Relaxed structures: P6/mmm YSi2(10-11) on P4/nmm CuMnAs(110)

3 cells of YSi2(10-11) on 2 of CuMnAs(110), with [01-1-1] along [1-1-1]; the film is strained by +2.8% and +0.6% in the plane and −1.2% along its normal. The learned potential PET-MAD placed the film on the substrate, for up to three pairs of terminations. DFT then relaxed up to 6 Å on each side of the interface, with the rest of the substrate held and the rest of the film rigid, and the same atoms of each slab alone.

The interface (20 As, 20 Cu, 20 Mn, 30 Si and 15 Y atoms), relaxed in r2SCAN+rVV10:
105
Lattice="5.3411 6.2691 0 -5.3411 6.2691 0 0 0 38.4" pbc="T T F"
Mn 0 2.13 6.74
Mn -2.671 4.139 6.74
Mn 2.671 4.139 6.74
As 0 4.614 6.74
As -2.671 7.924 6.74
As 2.671 7.924 6.74
Mn 0 8.399 6.74
As 0 10.883 6.74
Cu -4.006 6.269 8.075
Cu -1.335 6.269 8.075
Cu 1.335 6.269 8.075
Cu 4.006 6.269 8.075
As 0 1.655 9.411
Mn 0 4.139 9.411
As -2.671 4.614 9.411
As 2.671 4.614 9.411
As 0 7.924 9.411
Mn -2.671 8.399 9.411
Mn 2.671 8.399 9.411
Mn 0 10.408 9.411
Cu -4.006 6.269 10.746
Cu -1.335 6.269 10.746
Cu 1.335 6.269 10.746
Cu 4.006 6.269 10.746
Mn 0 2.13 12.081
Mn -2.671 4.139 12.081
Mn 2.671 4.139 12.081
As 0 4.614 12.081
As -2.671 7.924 12.081
As 2.671 7.924 12.081
Mn 0 8.399 12.081
As 0 10.883 12.081
Cu -4.006 6.269 13.416
Cu -1.335 6.269 13.416
Cu 1.335 6.269 13.416
Cu 4.006 6.269 13.416
As -0.011 1.664 14.743
Mn -0.008 4.151 14.718
As 2.665 4.627 14.701
As 0 7.931 14.75
Mn 0.003 10.432 14.742
As -2.662 4.623 14.773
Mn -2.649 8.407 14.773
Mn 2.648 8.399 14.791
Cu -3.985 6.325 16.012
Cu -1.319 6.311 16.11
Cu 1.321 6.326 16.07
Cu 3.959 6.343 16.057
Mn 2.716 4.185 17.244
As -0.043 4.522 17.282
As -0.001 10.941 17.335
As -2.606 8.013 17.448
Mn -0.071 2.049 17.561
Mn -2.693 4.177 17.55
As 2.616 7.864 17.608
Mn 0.033 8.462 17.766
Cu -3.962 6.342 18.536
Cu 1.37 5.934 18.611
Cu 3.955 6.076 18.843
Cu -1.363 6.317 18.78
Si 0.13 1.137 20.233
Si 0.082 9.455 20.22
Si 0.09 5.385 20.433
Y 2.332 3.278 20.633
Y 2.307 7.535 20.816
Si -0.778 3.228 20.983
Y -3.031 5.243 20.971
Si -0.753 11.56 21.044
Si -0.854 7.454 21.053
Si 3.122 5.377 22.868
Si -2.119 3.262 22.963
Si -2.221 7.457 22.954
Y 0.07 1.173 23.324
Y 0.068 5.386 23.38
Y 0.075 9.54 23.382
Si 2.333 3.292 23.66
Si 2.361 7.463 23.723
Si -2.947 5.339 23.777
Si 0.879 3.312 25.517
Si -4.462 5.402 25.517
Si 0.879 7.492 25.517
Y -2.172 3.313 25.944
Y 3.169 5.402 25.944
Y -2.172 7.492 25.944
Si 0.119 1.223 26.373
Si 0.119 5.402 26.373
Si 0.119 9.582 26.373
Si -1.482 5.407 28.105
Si 3.859 7.496 28.105
Si -1.482 9.586 28.105
Y 0.832 3.32 28.52
Y -4.509 5.41 28.52
Y 0.832 7.499 28.52
Si -2.257 3.316 28.937
Si 3.084 5.406 28.937
Si -2.257 7.496 28.937
Si 1.667 5.411 30.85
Si -3.674 7.501 30.85
Si 1.667 9.591 30.85
Y -1.4 5.416 30.997
Y 3.941 7.506 30.997
Y -1.4 9.596 30.997
Si 0.811 3.324 31.671
Si -4.53 5.414 31.671
Si 0.811 7.503 31.671

The slab of P4/nmm CuMnAs(110) alone (20 As, 20 Cu and 20 Mn atoms), relaxed in r2SCAN+rVV10:
60
Lattice="5.3411 6.2691 0 -5.3411 6.2691 0 0 0 25.6" pbc="T T F"
Mn 0 2.13 6.791
Mn -2.671 4.139 6.791
Mn 2.671 4.139 6.791
As 0 4.614 6.791
As -2.671 7.924 6.791
As 2.671 7.924 6.791
Mn 0 8.399 6.791
As 0 10.883 6.791
Cu -4.006 6.269 8.127
Cu -1.335 6.269 8.127
Cu 1.335 6.269 8.127
Cu 4.006 6.269 8.127
As 0 1.655 9.462
Mn 0 4.139 9.462
As -2.671 4.614 9.462
As 2.671 4.614 9.462
As 0 7.924 9.462
Mn -2.671 8.399 9.462
Mn 2.671 8.399 9.462
Mn 0 10.408 9.462
Cu -4.006 6.269 10.797
Cu -1.335 6.269 10.797
Cu 1.335 6.269 10.797
Cu 4.006 6.269 10.797
Mn 0 2.13 12.132
Mn -2.671 4.139 12.132
Mn 2.671 4.139 12.132
As 0 4.614 12.132
As -2.671 7.924 12.132
As 2.671 7.924 12.132
Mn 0 8.399 12.132
As 0 10.883 12.132
Cu -4.006 6.269 13.468
Cu -1.335 6.269 13.468
Cu 1.335 6.269 13.468
Cu 4.006 6.269 13.468
As 0.001 1.673 14.812
As -2.669 4.595 14.812
As 2.672 4.595 14.812
As 0.001 7.943 14.812
Mn 0.001 4.162 14.86
Mn -2.669 8.376 14.861
Mn 2.672 8.376 14.861
Mn 0.001 10.431 14.86
Cu -4.004 6.269 16.052
Cu -1.333 6.269 16.052
Cu 1.337 6.269 16.052
Cu 4.008 6.269 16.052
Mn 0.004 2.083 17.483
Mn -2.667 4.185 17.482
Mn 2.674 4.185 17.482
Mn 0.004 8.352 17.483
As 0.003 4.577 17.684
As -2.667 7.96 17.685
As 2.674 7.96 17.685
As 0.003 10.846 17.684
Cu -4.002 6.269 18.548
Cu -1.332 6.268 18.548
Cu 1.339 6.268 18.548
Cu 4.009 6.268 18.548

The strained slab of P6/mmm YSi2(10-11) alone (30 Si and 15 Y atoms), relaxed in r2SCAN+rVV10:
45
Lattice="5.3411 6.2691 0 -5.3411 6.2691 0 0 0 25.6" pbc="T T F"
Si -0.042 1.191 7.089
Si -0.042 5.37 7.089
Si -0.042 9.55 7.089
Y 2.191 3.281 7.724
Y -3.15 5.371 7.724
Y 2.191 7.46 7.724
Si -0.919 3.281 7.822
Si 4.423 5.37 7.822
Si -0.919 7.46 7.821
Si -2.288 3.282 9.783
Si 3.053 5.372 9.783
Si -2.288 7.462 9.783
Y -0.026 1.192 10.202
Y -0.026 5.372 10.202
Y -0.026 9.551 10.202
Si 2.263 3.282 10.574
Si -3.078 5.372 10.574
Si 2.263 7.462 10.574
Si 0.762 3.287 12.364
Si -4.579 5.377 12.364
Si 0.762 7.466 12.364
Y -2.29 3.288 12.791
Y 3.051 5.377 12.791
Y -2.29 7.467 12.791
Si 0.002 1.198 13.22
Si 0.002 5.377 13.22
Si 0.002 9.556 13.22
Si -1.599 5.381 14.953
Si 3.742 7.471 14.953
Si -1.599 9.561 14.953
Y 0.714 3.295 15.367
Y 0.714 7.474 15.367
Y 0.714 11.653 15.367
Si -2.374 3.291 15.784
Si 2.967 5.381 15.784
Si -2.374 7.471 15.784
Si 1.549 5.386 17.697
Si -3.792 7.476 17.697
Si 1.549 9.565 17.697
Y -1.518 5.391 17.844
Y 3.823 7.481 17.844
Y -1.518 9.57 17.844
Si 0.694 3.299 18.518
Si 0.694 7.478 18.518
Si 0.694 11.658 18.518

The interface (20 As, 20 Cu, 20 Mn, 30 Si and 15 Y atoms), relaxed in r2SCAN+rVV10:
105
Lattice="5.3411 6.2691 0 -5.3411 6.2691 0 0 0 40.32" pbc="T T F"
Cu -4.006 6.269 7.399
Cu -1.335 6.269 7.399
Cu 1.335 6.269 7.399
Cu 4.006 6.269 7.399
As 0 1.655 8.734
Mn 0 4.139 8.734
As -2.671 4.614 8.734
As 2.671 4.614 8.734
As 0 7.924 8.734
Mn -2.671 8.399 8.734
Mn 2.671 8.399 8.734
Mn 0 10.408 8.734
Cu -4.006 6.269 10.07
Cu -1.335 6.269 10.07
Cu 1.335 6.269 10.07
Cu 4.006 6.269 10.07
Mn 0 2.13 11.405
Mn -2.671 4.139 11.405
Mn 2.671 4.139 11.405
As 0 4.614 11.405
As -2.671 7.924 11.405
As 2.671 7.924 11.405
Mn 0 8.399 11.405
As 0 10.883 11.405
Cu -4.006 6.269 12.74
Cu -1.335 6.269 12.74
Cu 1.335 6.269 12.74
Cu 4.006 6.269 12.74
As 0 1.655 14.075
Mn 0 4.139 14.075
As -2.671 4.614 14.075
As 2.671 4.614 14.075
As 0 7.924 14.075
Mn -2.671 8.399 14.075
Mn 2.671 8.399 14.075
Mn 0 10.408 14.075
Cu 4.02 6.247 15.374
Cu -3.999 6.256 15.397
Cu -1.336 6.258 15.41
Cu 1.322 6.252 15.388
Mn -0.008 2.11 16.74
As 0.033 4.603 16.727
As 2.62 7.917 16.68
Mn -2.625 4.122 16.805
Mn 2.721 4.14 16.805
As -2.671 7.901 16.75
Mn -0.035 8.372 16.796
As 0.051 10.872 16.759
Cu 4.007 6.279 17.93
Cu -3.957 6.222 18.088
Cu -1.318 6.234 18.099
Cu 1.294 6.259 18.081
As -0.191 1.639 19.343
Mn 2.527 8.278 19.291
Mn -2.839 8.482 19.318
Mn 0.207 4.12 19.375
As 2.794 4.765 19.425
As -2.445 4.5 19.458
As -0.117 7.899 19.477
Mn 0.191 10.46 19.602
Si -4.065 6.356 20.695
Si 1.533 3.374 21.54
Si 1.511 7.693 21.597
Y -1.517 3.398 22.111
Y 3.807 5.64 22.062
Y -1.571 7.679 22.124
Si 0.717 5.518 22.328
Si 0.776 9.893 22.342
Si 0.788 1.365 22.673
Si -0.784 5.593 24.148
Si -0.743 9.731 24.162
Si -0.871 1.388 24.26
Y 1.52 3.501 24.658
Y -3.817 5.56 24.67
Y 1.5 7.655 24.668
Si -1.503 3.53 25.046
Si 3.831 5.518 25.017
Si -1.488 7.666 25.067
Si 2.319 5.583 26.802
Si -3.023 7.673 26.802
Si 2.319 9.763 26.802
Y -0.733 1.405 27.229
Y -0.733 5.584 27.229
Y -0.733 9.763 27.229
Si 1.558 3.494 27.658
Si -3.783 5.584 27.658
Si 1.558 7.674 27.658
Si -0.042 3.499 29.391
Si -0.042 7.678 29.391
Si -0.042 11.857 29.391
Y 2.271 5.591 29.805
Y -3.07 7.681 29.805
Y 2.271 9.77 29.805
Si -0.817 1.408 30.222
Si -0.817 5.588 30.222
Si -0.817 9.767 30.222
Si -2.235 5.593 32.135
Si 3.106 7.683 32.135
Si -2.235 9.772 32.135
Y 0.039 3.508 32.282
Y 0.039 7.688 32.282
Y 0.039 11.867 32.282
Si 2.251 5.595 32.956
Si -3.09 7.685 32.956
Si 2.251 9.775 32.956

The slab of P4/nmm CuMnAs(110) alone (20 As, 20 Cu and 20 Mn atoms), relaxed in r2SCAN+rVV10:
60
Lattice="5.3411 6.2691 0 -5.3411 6.2691 0 0 0 25.6" pbc="T T F"
Cu -4.006 6.269 6.791
Cu -1.335 6.269 6.791
Cu 1.335 6.269 6.791
Cu 4.006 6.269 6.791
As 0 1.655 8.127
Mn 0 4.139 8.127
As -2.671 4.614 8.127
As 2.671 4.614 8.127
As 0 7.924 8.127
Mn -2.671 8.399 8.127
Mn 2.671 8.399 8.127
Mn 0 10.408 8.127
Cu -4.006 6.269 9.462
Cu -1.335 6.269 9.462
Cu 1.335 6.269 9.462
Cu 4.006 6.269 9.462
Mn 0 2.13 10.797
Mn -2.671 4.139 10.797
Mn 2.671 4.139 10.797
As 0 4.614 10.797
As -2.671 7.924 10.797
As 2.671 7.924 10.797
Mn 0 8.399 10.797
As 0 10.883 10.797
Cu -4.006 6.269 12.132
Cu -1.335 6.269 12.132
Cu 1.335 6.269 12.132
Cu 4.006 6.269 12.132
As 0 1.655 13.468
Mn 0 4.139 13.468
As -2.671 4.614 13.468
As 2.671 4.614 13.468
As 0 7.924 13.468
Mn -2.671 8.399 13.468
Mn 2.671 8.399 13.468
Mn 0 10.408 13.468
Cu -4.005 6.268 14.792
Cu -1.334 6.268 14.792
Cu 1.336 6.268 14.792
Cu 4.007 6.268 14.792
As 0.001 4.631 16.07
As -2.669 7.904 16.07
As 2.672 7.904 16.07
As 0.001 10.9 16.069
Mn 0.001 2.117 16.239
Mn -2.67 4.148 16.238
Mn 2.671 4.148 16.239
Mn 0.001 8.386 16.239
Cu -4.004 6.267 17.535
Cu -1.334 6.267 17.535
Cu 1.337 6.267 17.535
Cu 4.008 6.267 17.535
Mn 0.001 4.1 18.658
Mn -2.669 8.434 18.659
Mn 2.672 8.434 18.659
Mn 0.001 10.369 18.658
As 0.002 1.609 18.847
As -2.669 4.656 18.846
As 2.672 4.656 18.846
As 0.002 7.878 18.846
